Relaxed surfaces of ZrSnCu2 (Fm-3m)

Miller indices refer to the conventional cell with roughly a = 6.3 Å. A slab's termination, or an adsorbate's site, needn't be the most stable one. Unless it was free, the lattice is the bulk crystal's, which may come from another functional.

A (111) slab (16 Cu, 8 Sn and 8 Zr atoms), relaxed in r2SCAN with the first 14 atoms held:
32
Lattice="4.5293 0 0 0 7.845 0 0 0 29.7927" pbc="T T F"
Cu 0 0 12.123
Cu 2.265 3.923 12.123
Zr 0 2.615 13.047
Zr 2.265 6.538 13.047
Cu 2.265 1.308 13.972
Cu 0 5.23 13.972
Sn 0 0 14.896
Sn 2.265 3.923 14.896
Cu 0 2.615 15.821
Cu 2.265 6.538 15.821
Zr 2.265 1.308 16.745
Zr 0 5.23 16.745
Cu 0 0 17.67
Cu 2.265 3.923 17.67
Sn 0 2.613 7.727
Cu 2.265 1.292 8.384
Cu 2.265 6.574 8.418
Cu 0 5.261 8.478
Zr 2.265 4.022 9.33
Zr 0 7.804 9.36
Cu 0 2.669 10.389
Sn 2.265 1.268 11.137
Sn 0 5.282 11.194
Sn 2.265 6.486 18.598
Sn 0 2.655 18.656
Cu 2.265 1.254 19.404
Zr 2.265 3.963 20.433
Zr 0 7.745 20.463
Cu 2.265 6.506 21.315
Cu 0 2.63 21.409
Cu 0 5.194 21.375
Sn 2.265 1.31 22.066

A (111) slab (8 Cu, 4 Sn and 4 Zr atoms), relaxed in r2SCAN with the first 6 atoms held:
16
Lattice="4.5293 0 0 -2.2647 3.9225 0 0 0 28.8681" pbc="T T F"
Cu 0 0 12.123
Zr 0 2.615 13.047
Cu 2.265 1.308 13.972
Sn 0 0 14.896
Cu 0 2.615 15.821
Zr 2.265 1.308 16.745
Sn 0 2.615 7.634
Cu 2.265 1.308 8.01
Zr 0 0 9.233
Cu 0 2.615 10.346
Sn 2.265 1.308 11.13
Cu 0 0 17.694
Sn 0 2.615 18.582
Zr 0 0 20.411
Cu 0 2.615 21.181
Cu 2.265 1.308 21.264

A (110) slab (14 Cu, 7 Sn and 7 Zr atoms), relaxed in r2SCAN:
28
Lattice="4.5293 0 0 0 6.4054 0 0 0 28.5879" pbc="T T F"
Sn 0 3.203 7.291
Cu 2.265 1.519 7.378
Cu 2.265 4.886 7.378
Zr 0 0 7.733
Zr 2.265 3.203 9.673
Sn 2.265 0 9.781
Cu 0 1.73 9.815
Cu 0 4.675 9.815
Zr 0 0 12.023
Cu 2.265 1.637 11.999
Sn 0 3.203 12.05
Cu 2.265 4.769 11.999
Sn 2.265 0 14.294
Cu 0 1.607 14.294
Zr 2.265 3.203 14.294
Cu 0 4.799 14.294
Sn 0 3.203 16.538
Zr 0 0 16.564
Cu 2.265 1.637 16.589
Cu 2.265 4.769 16.589
Sn 2.265 0 18.807
Cu 0 1.73 18.773
Cu 0 4.675 18.773
Zr 2.265 3.203 18.915
Zr 0 0 20.854
Cu 2.265 1.519 21.21
Cu 2.265 4.886 21.21
Sn 0 3.203 21.297

A (331) slab (28 Cu, 14 Sn and 14 Zr atoms), relaxed in r2SCAN:
56
Lattice="4.5293 0 0 0 19.7428 0 0 0 25.2865" pbc="T T F"
Sn 0 2.947 7.661
Cu 2.265 1.504 8.037
Cu 0 11.319 8.104
Cu 0 8.49 8.34
Cu 2.265 12.675 8.298
Cu 2.265 18.237 8.519
Zr 0 0.007 8.607
Cu 0 5.452 8.642
Zr 2.265 9.984 8.646
Sn 2.265 6.96 8.66
Sn 0 16.637 8.815
Cu 2.265 15.116 9.033
Zr 2.265 4.026 9.594
Zr 0 13.557 9.556
Cu 0 2.229 10.221
Sn 2.265 0.531 10.565
Sn 0 10.44 10.609
Zr 0 7.218 10.926
Cu 2.265 8.718 11.025
Cu 0 18.554 11.036
Zr 2.265 17.113 11.132
Cu 0 15.558 11.611
Cu 2.265 5.916 11.668
Sn 2.265 14 11.704
Sn 0 4.296 11.786
Cu 2.265 2.711 12.158
Cu 0 12.63 12.229
Zr 0 1.039 12.643
Zr 2.265 10.911 12.643
Cu 0 9.191 13.058
Cu 2.265 19.11 13.128
Sn 0 17.525 13.5
Sn 2.265 7.821 13.582
Cu 2.265 15.905 13.618
Cu 0 6.263 13.676
Zr 2.265 4.708 14.155
Cu 0 3.267 14.25
Cu 2.265 13.103 14.261
Zr 0 14.603 14.361
Sn 2.265 1.548 14.721
Sn 0 11.381 14.678
Cu 0 19.592 15.066
Zr 0 8.264 15.731
Zr 2.265 17.795 15.692
Cu 2.265 6.705 16.253
Sn 0 5.184 16.472
Zr 2.265 11.837 16.641
Sn 2.265 14.861 16.626
Cu 0 16.369 16.644
Zr 0 2.072 16.68
Cu 2.265 3.584 16.768
Cu 0 13.331 16.947
Cu 2.265 9.146 16.989
Cu 2.265 0.574 17.25
Cu 0 10.502 17.182
Sn 0 18.874 17.625

A (210) slab (32 Cu, 16 Sn and 16 Zr atoms), relaxed in r2SCAN with the first 20 atoms held:
64
Lattice="7.845 0 0 -2.615 11.6946 0 0 0 26.4584" pbc="T T F"
Sn 2.615 2.339 11.797
Zr 3.923 5.263 11.797
Sn 5.23 8.186 11.797
Zr -1.308 11.11 11.797
Cu 0 1.754 12.513
Cu 1.308 4.678 12.513
Cu 2.615 7.602 12.513
Cu 3.923 10.525 12.513
Zr 5.23 1.169 13.229
Sn 6.538 4.093 13.229
Zr 0 7.017 13.229
Sn 1.308 9.94 13.229
Cu 2.615 0.585 13.945
Cu 3.923 3.508 13.945
Cu 5.23 6.432 13.945
Cu -1.308 9.356 13.945
Sn 0 0 14.661
Zr 1.308 2.924 14.661
Sn 2.615 5.847 14.661
Zr 3.923 8.771 14.661
Sn 1.136 2.728 7.634
Cu 3.97 9.099 8.047
Zr -2.534 11.579 8
Cu 6.38 2.213 8.267
Cu 2.651 11.353 8.314
Cu -0.014 5.406 8.413
Cu 1.381 8.073 8.4
Sn 5.232 4.718 8.723
Sn 0.146 10.464 8.687
Zr 3.787 1.895 9.008
Cu 2.532 4.477 9.105
Cu 3.655 6.879 9.118
Zr -1.477 7.758 9.154
Cu 1.356 1.133 9.843
Zr 2.883 9.344 10.281
Zr 0.077 3.524 10.397
Sn 1.308 6.468 10.421
Sn 6.51 0.611 10.471
Cu 5.286 3 11.032
Cu 0.172 8.927 11.014
Cu 1.301 11.564 10.983
Cu 6.499 5.774 11.051
Cu 6.53 2.567 15.442
Cu 1.342 8.296 15.437
Cu 2.565 11.052 15.42
Cu -0.066 5.151 15.466
Sn -1.255 7.583 15.973
Sn 3.952 1.798 16.09
Zr 5.049 4.888 16.134
Zr -0.057 10.591 16.071
Cu 5.153 9.956 16.644
Zr 6.682 0.618 17.385
Cu 1.651 1.344 17.404
Cu 2.746 3.776 17.397
Zr 1.615 6.352 17.364
Sn 2.517 9.384 17.733
Sn 0.071 3.534 17.755
Cu 5.272 3.025 18.026
Cu 3.941 0.05 18.062
Cu -1.088 5.96 18.107
Cu -0.016 8.482 18.163
Cu 4.196 5.486 18.414
Zr 5.107 8.092 18.445
Sn -1.385 10.817 18.841
